Relaxed structures from a DFT study of the Σ21 (4-21)[11-2] symmetric tilt grain boundary in rock-salt TaC

They can include metastable forms and reference structures, such as a clean host or a free molecule. Learned potentials proposed many of the starting structures, and made any amorphous part.

One form of the boundary (50 C and 50 Ta atoms), relaxed in r2SCAN:
100
Lattice="5.4647 0 0 0 8.3474 0 0 0 25.0107" pbc="T T T"
C 3.222 2.673 0.021
Ta 0.474 6.839 0.019
Ta 1.414 3.904 0.549
C 4.131 8.04 0.49
Ta 2.328 0.883 1.009
C 5.044 5.08 1.008
C 0.47 2.072 1.443
Ta 3.228 6.264 1.528
Ta 4.129 3.314 1.911
C 1.392 7.433 1.971
C 2.291 4.47 2.45
Ta 5.051 0.256 2.453
C 3.188 1.47 2.868
Ta 0.473 5.653 3.009
Ta 1.355 2.693 3.378
C 4.167 6.886 3.532
Ta 2.298 7.988 3.934
C 5.05 3.91 3.97
C 0.453 0.821 4.331
Ta 3.185 5.056 4.276
Ta 4.14 2.081 4.623
C 1.5 6.259 5.237
C 2.324 3.328 5.308
Ta 5.003 7.535 5.423
C 3.239 0.369 5.978
Ta 1.443 1.485 6.043
Ta 0.478 4.409 6.016
C 2.256 3.333 6.788
C 1.293 6.346 6.774
Ta 4.136 2.018 7.398
C 0.435 0.857 7.743
Ta 3.145 5.097 7.774
C 4.975 3.91 8.046
Ta 2.253 7.967 8.154
C 4.066 6.851 8.606
Ta 1.321 2.749 8.691
Ta 0.369 5.687 9.025
C 3.141 1.468 9.162
Ta 4.96 0.215 9.565
C 2.243 4.497 9.586
Ta 4.077 3.301 10.113
C 1.337 7.439 10.069
C 0.42 2.086 10.596
Ta 3.136 6.225 10.586
Ta 2.264 0.891 11.025
C 4.983 5.078 11.039
Ta 1.369 3.91 11.489
C 4.059 8.044 11.558
Ta 0.411 6.864 11.991
C 3.146 2.668 12.053
Ta 4.99 1.508 12.524
C 2.243 5.674 12.526
C 1.333 0.308 12.996
Ta 4.05 4.443 13.055
C 0.42 3.268 13.514
Ta 3.137 7.465 13.515
C 4.994 6.275 13.949
Ta 2.236 2.083 14.033
Ta 1.336 5.033 14.417
C 4.073 0.915 14.477
C 3.173 3.877 14.955
Ta 0.414 8.092 14.958
C 2.277 6.877 15.373
Ta 4.992 2.695 15.514
Ta 4.109 5.655 15.883
C 1.298 1.462 16.038
Ta 3.166 0.359 16.44
C 0.415 4.438 16.475
Ta 2.28 3.291 16.781
C 5.012 7.526 16.836
Ta 1.325 6.267 17.129
C 3.965 2.089 17.742
C 3.141 5.019 17.814
Ta 0.462 0.813 17.928
Ta 4.987 3.938 18.522
Ta 4.022 6.862 18.548
C 2.226 7.979 18.483
C 4.171 2.001 19.279
C 3.209 5.014 19.293
Ta 1.329 6.33 19.903
C 5.03 7.49 20.248
Ta 2.32 3.25 20.279
C 0.49 4.437 20.552
Ta 3.212 0.38 20.66
C 1.399 1.496 21.111
Ta 4.144 5.599 21.197
Ta 5.096 2.661 21.531
C 2.324 6.879 21.668
C 3.222 3.85 22.091
Ta 0.505 8.133 22.07
C 4.128 0.908 22.574
Ta 1.388 5.046 22.618
Ta 2.329 2.122 23.092
C 5.045 6.262 23.101
C 0.482 3.27 23.544
Ta 3.201 7.457 23.53
Ta 4.096 4.437 23.994
C 1.406 0.304 24.063
Ta 5.054 1.483 24.496
C 2.319 5.679 24.559

One form of the boundary (50 C and 50 Ta atoms), relaxed in r2SCAN:
100
Lattice="5.4647 0 0 0 8.3474 0 0 0 25.2334" pbc="T T T"
Ta 3.629 1.197 0.011
C 1.808 2.376 0.445
Ta 4.603 6.604 0.494
Ta 0.026 3.571 0.993
C 2.741 7.764 0.978
Ta 0.87 0.613 1.436
C 3.648 4.769 1.441
Ta 1.829 6.017 1.913
C 4.551 1.774 1.963
Ta 2.699 2.847 2.419
C 0.01 7.162 2.438
C 0.886 4.156 2.832
Ta 3.647 8.33 2.966
Ta 4.507 5.331 3.346
C 1.833 1.18 3.446
C 2.782 6.579 3.924
Ta 5.452 2.437 3.951
C 3.639 3.576 4.341
Ta 0.966 7.758 4.259
Ta 1.83 4.755 4.526
C 4.605 0.647 5.051
Ta 2.96 2.156 5.809
C 1.032 3.086 5.809
C 0.189 6.091 5.809
Ta 3.776 7.099 5.809
C 4.605 0.647 6.567
Ta 1.83 4.755 7.092
C 3.639 3.576 7.277
Ta 0.966 7.758 7.359
Ta 5.452 2.437 7.667
C 2.782 6.579 7.694
C 1.833 1.18 8.172
Ta 4.507 5.331 8.272
Ta 3.647 8.33 8.652
C 0.886 4.156 8.787
Ta 2.699 2.847 9.199
C 0.01 7.162 9.18
C 4.551 1.774 9.655
Ta 1.829 6.017 9.705
Ta 0.87 0.613 10.182
C 3.648 4.769 10.177
Ta 0.026 3.571 10.625
C 2.741 7.764 10.64
Ta 4.603 6.604 11.124
C 1.808 2.376 11.173
Ta 3.629 1.197 11.608
C 0.917 5.363 11.635
C 0 0 12.117
Ta 2.732 4.174 12.117
C 4.548 2.985 12.6
Ta 1.835 7.15 12.627
Ta 0.862 1.743 13.111
C 3.657 5.971 13.062
C 2.723 0.583 13.595
Ta 5.439 4.777 13.61
C 1.816 3.578 14.058
Ta 4.594 7.734 14.052
Ta 3.636 2.33 14.53
C 0.914 6.574 14.58
Ta 2.765 5.5 15.036
C 5.454 1.185 15.055
C 4.579 4.191 15.448
Ta 1.817 0.017 15.582
Ta 0.958 3.016 15.962
C 3.632 7.167 16.062
C 2.683 1.769 16.541
Ta 0.013 5.911 16.568
Ta 4.499 0.59 16.876
C 1.825 4.771 16.957
Ta 3.635 3.593 17.142
C 0.86 7.7 17.668
Ta 1.689 1.248 18.426
C 5.275 2.256 18.426
C 4.433 5.262 18.426
Ta 2.504 6.192 18.426
C 0.86 7.7 19.184
Ta 3.635 3.593 19.709
C 1.825 4.771 19.894
Ta 4.499 0.59 19.976
C 2.683 1.769 20.311
Ta 0.013 5.911 20.283
C 3.632 7.167 20.789
Ta 0.958 3.016 20.889
Ta 1.817 0.017 21.269
C 4.579 4.191 21.403
C 5.454 1.185 21.797
Ta 2.765 5.5 21.816
Ta 3.636 2.33 22.322
C 0.914 6.574 22.272
C 1.816 3.578 22.794
Ta 4.594 7.734 22.799
Ta 5.439 4.777 23.242
C 2.723 0.583 23.256
Ta 0.862 1.743 23.741
C 3.657 5.971 23.79
Ta 1.835 7.15 24.224
C 4.548 2.985 24.251
C 0 0 24.734
Ta 2.732 4.174 24.734
C 0.917 5.363 25.217

One form of the boundary (52 C and 52 Ta atoms), relaxed in r2SCAN:
104
Lattice="5.4647 0 0 0 8.3474 0 0 0 26.2113" pbc="T T T"
C 4.072 7.988 0.435
Ta 1.364 3.846 0.49
C 4.978 4.995 0.896
Ta 2.294 0.881 0.953
C 0.453 2.036 1.445
Ta 3.159 6.146 1.36
Ta 4.086 3.198 1.942
C 1.31 7.373 1.861
C 2.261 4.408 2.396
Ta 4.943 0.199 2.485
C 3.186 1.439 2.92
Ta 0.401 5.578 2.92
C 4.049 6.786 3.314
Ta 1.386 2.646 3.412
Ta 2.181 7.991 3.639
C 5.049 3.809 3.984
Ta 3.237 5.003 4.226
C 0.471 0.846 4.365
C 1.338 6.149 4.688
Ta 4.194 2.024 4.764
C 2.334 3.289 5.458
Ta 0.463 4.661 5.998
C 4.114 5.756 6.243
Ta 2.434 6.948 6.195
Ta 1.432 1.454 6.269
C 3.311 0.475 6.66
C 2.261 3.389 6.972
Ta 4.986 7.484 7.352
Ta 4.152 2.117 7.804
C 1.346 6.253 7.751
C 0.49 0.973 8.176
Ta 3.221 5.016 8.251
C 5.038 3.93 8.637
Ta 2.263 8.194 8.77
Ta 1.334 2.779 9.119
C 4.135 6.918 9.165
Ta 0.481 5.662 9.612
C 3.22 1.567 9.656
Ta 5.075 0.366 10.142
C 2.292 4.511 10.137
Ta 4.088 3.336 10.667
C 1.382 7.505 10.654
C 0.484 2.154 11.098
Ta 3.221 6.324 11.056
Ta 2.336 0.97 11.585
C 5.015 5.125 11.619
Ta 1.399 3.958 12.042
C 4.117 8.094 12.098
C 3.217 2.744 12.564
Ta 0.463 6.911 12.581
Ta 5.035 1.536 13.082
C 2.289 5.724 13.062
C 1.393 0.359 13.54
Ta 4.1 4.501 13.596
C 0.486 3.353 14.002
Ta 3.171 7.466 14.058
Ta 2.305 2.201 14.466
C 5.011 6.312 14.551
C 4.154 0.974 14.967
Ta 1.378 5.149 15.047
C 3.204 3.94 15.501
Ta 0.522 8.149 15.59
Ta 5.063 2.769 16.026
C 2.279 6.908 16.026
C 1.416 1.561 16.42
Ta 4.078 5.701 16.518
Ta 3.284 0.356 16.745
C 0.415 4.538 17.09
Ta 2.228 3.345 17.332
C 4.993 7.501 17.471
C 4.127 2.198 17.794
Ta 1.271 6.323 17.869
C 3.131 5.059 18.564
Ta 5.002 3.686 19.104
Ta 3.031 1.4 19.301
C 1.351 2.591 19.349
Ta 4.033 6.893 19.374
C 2.154 7.873 19.766
C 3.203 4.959 20.078
Ta 0.478 0.864 20.457
C 4.119 2.094 20.857
Ta 1.313 6.231 20.91
C 4.975 7.374 21.282
Ta 2.244 3.332 21.356
C 0.427 4.418 21.742
Ta 3.201 0.153 21.875
Ta 4.131 5.569 22.225
C 1.33 1.43 22.271
Ta 4.983 2.686 22.717
C 2.244 6.781 22.762
C 3.173 3.837 23.243
Ta 0.39 7.981 23.248
C 4.082 0.843 23.76
Ta 1.377 5.011 23.773
Ta 2.244 2.024 24.161
C 4.98 6.194 24.204
C 0.449 3.223 24.725
Ta 3.128 7.378 24.691
Ta 4.066 4.389 25.147
C 1.348 0.253 25.204
Ta 5.002 1.437 25.687
C 2.248 5.603 25.67
C 3.176 2.623 26.168
Ta 0.43 6.812 26.188

One form of the boundary (98 C and 98 Ta atoms), relaxed in r2SCAN:
196
Lattice="5.4647 8.3474 0 -5.4647 8.3474 0 0 0 24.6737" pbc="T T T"
Ta 0.424 6.839 0.002
C -1.394 8.038 0.43
C 4.073 8.03 0.434
Ta 1.38 3.917 0.512
Ta 1.378 12.253 0.477
C -0.479 13.414 0.946
C -0.466 5.074 0.955
Ta -3.192 9.22 0.98
Ta 2.289 9.233 0.95
C 0.442 2.071 1.436
Ta -2.327 6.24 1.404
Ta 3.147 6.245 1.425
C 0.422 10.431 1.373
Ta -1.363 3.322 1.865
C -4.116 7.432 1.945
C 1.341 7.424 1.915
Ta -1.408 11.643 1.89
C 2.254 4.462 2.447
Ta -0.501 8.545 2.403
Ta 4.948 8.5 2.413
C 2.257 12.849 2.379
C -2.316 9.805 2.84
C 3.142 9.818 2.797
Ta 0.383 14.017 2.927
Ta 0.438 5.652 3.01
Ta 1.303 2.61 3.323
Ta 1.311 11.107 3.259
C -1.378 6.856 3.373
C 4.082 6.816 3.456
Ta 2.266 7.987 3.801
C -0.427 3.901 3.946
C -0.478 12.242 3.912
Ta -3.191 8.068 3.972
Ta -2.288 5.109 4.185
C 0.419 9.205 4.22
Ta 3.184 5.07 4.279
C 0.465 0.87 4.376
Ta -1.332 2.055 4.507
Ta -1.339 10.356 4.582
C -4.062 6.309 5.119
C 1.316 6.335 5.133
C 2.281 11.687 5.13
Ta 0.574 4.39 5.911
C -2.154 8.726 5.907
C 3.278 8.762 5.882
Ta 1.47 9.855 5.873
Ta 0.5 12.776 5.883
Ta -0.186 16.203 5.873
C -3.03 11.729 6.115
Ta -0.444 7.537 6.349
C 1.52 6.278 6.65
C 2.328 11.701 6.596
C -4.054 6.314 6.67
Ta -1.396 10.486 7.189
Ta -1.311 2.063 7.256
C 0.473 0.881 7.389
Ta 3.204 5.089 7.545
C 0.438 9.191 7.53
Ta -2.254 5.084 7.569
Ta -3.219 8.096 7.792
C -0.405 3.904 7.852
Ta 2.341 7.967 7.947
C -0.417 12.267 7.881
C -1.304 6.91 8.279
Ta 1.368 2.659 8.373
C 4.141 6.848 8.364
Ta 1.347 11.084 8.486
Ta 0.493 5.649 8.794
Ta 0.432 14.031 8.849
C -2.284 9.826 8.941
C 3.181 9.829 8.971
C 2.295 4.475 9.359
Ta 5.002 8.541 9.367
Ta -0.44 8.597 9.354
C 2.29 12.843 9.377
C -4.073 7.454 9.832
Ta -1.319 3.329 9.915
C 1.386 7.441 9.855
Ta -1.352 11.673 9.907
C 0.482 2.088 10.338
Ta -2.247 6.278 10.276
Ta 3.192 6.267 10.377
C 0.455 10.433 10.391
C -0.423 5.094 10.809
Ta -3.157 9.245 10.796
Ta 2.327 9.255 10.822
C -0.434 13.433 10.841
Ta 1.412 3.925 11.262
C 4.119 8.047 11.342
C -1.35 8.055 11.325
Ta 1.42 12.27 11.277
Ta 0.458 6.859 11.79
C -2.264 11.031 11.811
C 3.222 11.029 11.804
Ta 0.463 15.206 11.818
Ta -0.415 1.482 12.303
C -3.159 5.686 12.271
C 2.298 5.681 12.309
Ta -0.424 9.856 12.339
Ta -1.378 4.441 12.814
C -4.073 8.664 12.771
C 1.394 8.656 12.767
Ta -1.38 12.778 12.849
C 0.479 3.281 13.282
Ta -2.289 7.462 13.287
Ta 3.192 7.475 13.317
C 0.466 11.62 13.292
C -0.422 6.264 13.71
Ta 2.327 10.455 13.741
Ta -3.147 10.45 13.762
C -0.442 14.624 13.773
Ta 1.408 5.051 14.227
Ta 1.363 13.372 14.202
C -1.341 9.271 14.252
C 4.116 9.263 14.282
C -2.257 3.846 14.716
Ta -4.948 8.195 14.75
Ta 0.501 8.15 14.74
C -2.254 12.233 14.784
C -3.142 6.877 15.133
C 2.316 6.89 15.177
Ta -0.383 2.677 15.264
Ta -0.438 11.043 15.347
Ta -1.311 5.588 15.596
C 1.378 9.839 15.71
Ta -1.303 14.085 15.66
C -4.082 9.879 15.793
Ta -2.266 8.708 16.138
C 0.478 4.453 16.249
Ta 3.191 8.627 16.309
C 0.427 12.793 16.283
Ta 2.288 11.586 16.522
C -0.419 7.49 16.557
Ta -3.184 11.625 16.616
C -0.465 15.825 16.713
Ta 1.332 14.64 16.844
Ta 1.339 6.339 16.919
C -2.281 5.008 17.467
C -1.316 10.36 17.47
C 4.062 10.386 17.455
Ta 0.186 0.492 18.21
Ta -0.5 3.919 18.22
Ta -1.47 6.84 18.21
C -3.278 7.933 18.219
C 2.154 7.969 18.244
Ta -0.574 12.305 18.248
C 3.03 4.966 18.451
Ta 0.444 9.157 18.686
C -2.328 4.994 18.933
C -1.52 10.416 18.987
C 4.054 10.381 19.007
Ta 1.396 6.209 19.525
Ta 1.311 14.632 19.593
C -0.473 15.814 19.726
C -0.438 7.504 19.866
Ta -3.204 11.605 19.882
Ta 2.254 11.611 19.906
Ta 3.219 8.598 20.129
C 0.417 4.428 20.218
C 0.405 12.79 20.189
Ta -2.341 8.728 20.284
C 1.304 9.785 20.616
C -4.141 9.846 20.701
Ta -1.368 14.036 20.71
Ta -1.347 5.611 20.823
Ta -0.493 11.046 21.13
Ta -0.432 2.664 21.185
C -3.181 6.866 21.308
C 2.284 6.869 21.278
C -2.29 3.852 21.714
Ta 0.44 8.098 21.691
Ta -5.002 8.153 21.703
C -2.295 12.22 21.696
Ta 1.352 5.022 22.244
C 4.073 9.24 22.169
C -1.386 9.253 22.191
Ta 1.319 13.366 22.252
Ta 2.247 10.417 22.613
C -0.455 6.261 22.728
Ta -3.192 10.428 22.714
C -0.482 14.607 22.675
Ta 3.157 7.45 23.133
C 0.423 11.6 23.146
C 0.434 3.262 23.178
Ta -2.327 7.44 23.159
Ta -1.42 4.425 23.613
Ta -1.412 12.77 23.599
C -4.119 8.648 23.679
C 1.35 8.639 23.662
C -3.222 5.666 24.14
C 2.264 5.663 24.147
Ta -0.458 9.836 24.127
Ta -0.463 1.489 24.155
C -2.298 11.014 24.646
C 3.159 11.008 24.608
Ta 0.415 15.212 24.64

The cleaved cell (50 C and 50 Ta atoms, net moment 0.8 μB), relaxed in r2SCAN:
100
Lattice="5.4647 0 0 0 8.3474 0 0 0 38.2334" pbc="T T F"
C 1.105 2.981 7.083
Ta 3.773 7.17 7.192
C 5.436 6.069 7.491
Ta 2.691 1.846 7.649
C 4.538 0.576 7.84
Ta 1.656 4.706 8.017
C 3.602 3.538 8.428
Ta 0.86 7.736 8.508
Ta 5.415 2.34 8.786
C 2.745 6.563 8.861
C 1.815 1.207 9.401
Ta 4.468 5.257 9.363
C 0.889 4.183 9.863
Ta 3.653 0.002 9.962
Ta 2.723 2.965 10.436
C 0.018 7.151 10.361
Ta 1.865 6.02 10.828
C 4.556 1.796 10.851
Ta 0.92 0.656 11.333
C 3.632 4.775 11.356
Ta 0 3.582 11.78
C 2.726 7.76 11.86
Ta 4.575 6.567 12.315
C 1.81 2.396 12.364
Ta 3.633 1.184 12.814
C 0.92 5.368 12.794
C 0.005 0.005 13.286
Ta 2.723 4.178 13.308
C 4.556 2.998 13.764
Ta 1.831 7.164 13.783
C 3.658 5.975 14.24
Ta 0.864 1.756 14.3
C 2.725 0.591 14.778
Ta 5.452 4.79 14.795
C 1.822 3.588 15.243
Ta 4.595 7.74 15.242
Ta 3.65 2.348 15.698
C 0.92 6.583 15.76
C 5.457 1.197 16.236
Ta 2.775 5.515 16.204
C 4.585 4.206 16.628
Ta 1.823 0.03 16.744
Ta 0.958 3.025 17.148
C 3.634 7.173 17.255
C 2.694 1.775 17.706
Ta 0.019 5.912 17.761
Ta 4.513 0.597 18.047
C 1.833 4.783 18.132
Ta 3.638 3.597 18.317
C 0.873 7.718 18.842
Ta 1.705 1.269 19.6
C 5.29 2.268 19.578
C 4.446 5.268 19.599
Ta 2.521 6.209 19.592
C 0.881 7.718 20.353
Ta 3.648 3.607 20.882
C 1.843 4.787 21.068
Ta 4.518 0.616 21.155
Ta 0.029 5.915 21.448
C 2.701 1.786 21.489
C 3.649 7.185 21.961
Ta 0.968 3.028 22.065
Ta 1.827 0.037 22.431
C 4.597 4.212 22.581
C 0.007 1.2 22.973
Ta 2.785 5.52 22.981
C 0.929 6.585 23.436
Ta 3.661 2.354 23.496
C 1.841 3.588 23.968
Ta 4.615 7.758 23.968
C 2.74 0.602 24.429
Ta 5.457 4.787 24.43
Ta 0.877 1.757 24.897
C 3.675 5.987 24.95
C 4.578 2.993 25.44
Ta 1.849 7.14 25.4
C 0.014 0.012 25.885
Ta 2.76 4.18 25.926
Ta 3.653 1.216 26.449
C 0.931 5.38 26.375
C 1.827 2.39 26.872
Ta 4.599 6.621 26.891
Ta 0.076 3.643 27.397
C 2.758 7.761 27.379
Ta 0.919 0.586 27.784
C 3.683 4.769 27.86
Ta 1.861 5.97 28.293
C 4.549 1.799 28.363
C 0.02 7.179 28.829
Ta 2.673 2.876 28.881
C 0.946 4.18 29.364
Ta 3.622 8.298 29.453
Ta 4.52 5.355 29.716
C 1.799 1.149 29.783
Ta 5.317 2.327 30.211
C 2.744 6.548 30.407
Ta 0.9 7.808 30.584
C 3.633 3.682 30.736
Ta 1.973 4.784 31.038
C 4.783 0.605 31.15

The cleaved cell (50 C and 50 Ta atoms, net moment 0.5 μB), relaxed in r2SCAN with forces of up to 0.16 eV/Å left:
100
Lattice="5.4647 0 0 0 8.3474 0 0 0 38.2334" pbc="T T F"
Ta 3.944 7.168 6.65
C 0.096 6.054 6.902
C 4.626 0.532 7.404
Ta 1.839 4.877 7.585
C 3.584 3.619 7.906
Ta 0.907 7.767 8.102
C 2.774 6.564 8.321
Ta 5.334 2.269 8.476
Ta 4.544 5.257 8.794
C 1.761 1.188 8.854
Ta 3.526 0.022 9.343
C 0.915 4.189 9.292
Ta 2.647 2.898 9.751
C 0.024 7.176 9.866
C 4.529 1.798 10.31
Ta 1.901 5.968 10.335
C 3.658 4.777 10.817
Ta 0.91 0.617 10.916
Ta 0.021 3.642 11.247
C 2.742 7.76 11.316
C 1.812 2.408 11.795
Ta 4.588 6.61 11.788
Ta 3.653 1.235 12.223
C 0.929 5.38 12.264
C 5.458 0.01 12.781
Ta 2.72 4.152 12.77
C 4.56 3.006 13.225
Ta 1.839 7.154 13.263
C 3.661 5.982 13.711
Ta 0.856 1.76 13.76
C 2.731 0.601 14.236
Ta 5.443 4.788 14.248
C 1.823 3.591 14.704
Ta 4.611 7.758 14.692
Ta 3.648 2.345 15.175
C 0.919 6.589 15.227
C 5.46 1.202 15.7
Ta 2.778 5.53 15.677
C 4.585 4.213 16.089
Ta 1.809 0.034 16.241
Ta 0.968 3.038 16.595
C 3.643 7.188 16.705
C 2.687 1.787 17.179
Ta 0.02 5.916 17.223
Ta 4.501 0.61 17.513
C 1.835 4.791 17.597
Ta 3.637 3.612 17.784
C 0.876 7.715 18.308
Ta 1.696 1.269 19.069
C 5.279 2.266 19.087
C 4.441 5.269 19.068
Ta 2.515 6.21 19.09
C 0.862 7.717 19.819
Ta 3.637 3.594 20.348
C 1.829 4.778 20.536
Ta 4.513 0.602 20.621
Ta 0.014 5.912 20.917
C 2.69 1.776 20.959
C 3.632 7.173 21.413
Ta 0.949 3.018 21.525
Ta 1.832 0.03 21.933
C 4.584 4.206 22.046
C 5.46 1.196 22.437
Ta 2.775 5.516 22.45
C 0.918 6.579 22.904
Ta 3.647 2.356 22.967
C 1.828 3.583 23.436
Ta 4.603 7.749 23.411
C 2.727 0.587 23.889
Ta 5.458 4.786 23.894
Ta 0.864 1.749 24.368
C 3.662 5.979 24.424
C 4.562 2.991 24.9
Ta 1.824 7.141 24.893
C 0.006 -0.001 25.385
Ta 2.744 4.176 25.383
C 0.916 5.366 25.849
Ta 3.629 1.169 25.856
C 1.819 2.375 26.309
Ta 4.584 6.588 26.372
C 2.735 7.76 26.833
Ta 0.06 3.611 26.869
Ta 0.908 0.643 27.338
C 3.658 4.765 27.33
C 4.564 1.797 27.798
Ta 1.813 5.983 27.772
Ta 2.759 2.918 28.232
C 0.004 7.169 28.32
C 0.913 4.174 28.797
Ta 3.597 8.235 28.861
Ta 4.434 5.337 29.216
C 1.822 1.164 29.293
Ta 0.06 2.402 29.927
C 2.706 6.538 29.869
Ta 0.839 7.769 30.093
C 3.65 3.59 30.231
Ta 1.848 4.692 30.555
C 4.595 0.623 30.702
Ta 2.821 1.879 31.001
C 1.207 3.032 31.584
